Relaxed crystal structures

Ba3Er4O9 (P3), relaxed in r2SCAN:
{"group": "P3", "cell": {"a": 6.009, "c": 8.67}, "sites": [["Ba", "1a", 0, 0, 0.245], ["Ba", "1a", 0, 0, 0.7109], ["Ba", "1b", "1/3", "2/3", 0.4334], ["Er", "1b", "1/3", "2/3", -0.0247], ["Er", "1c", "2/3", "1/3", -0.0148], ["Er", "1c", "2/3", "1/3", 0.3162], ["Er", "1c", "2/3", "1/3", 0.6513], ["O", "3d", 0.4442, 0.4405, 0.1504], ["O", "3d", 0.5806, 0.5676, 0.8245], ["O", "3d", 0.35, 0.224, 0.4817]]}

LiErO2 (I4/mcm), relaxed in r2SCAN:
{"group": "I4/mcm", "cell": {"a": 5.379, "c": 5.531}, "sites": [["Er", "4a", 0, 0, 0.25], ["Li", "4b", 0, 0.5, 0.25], ["O", "8h", 0.1937, 0.6937, 0]]}
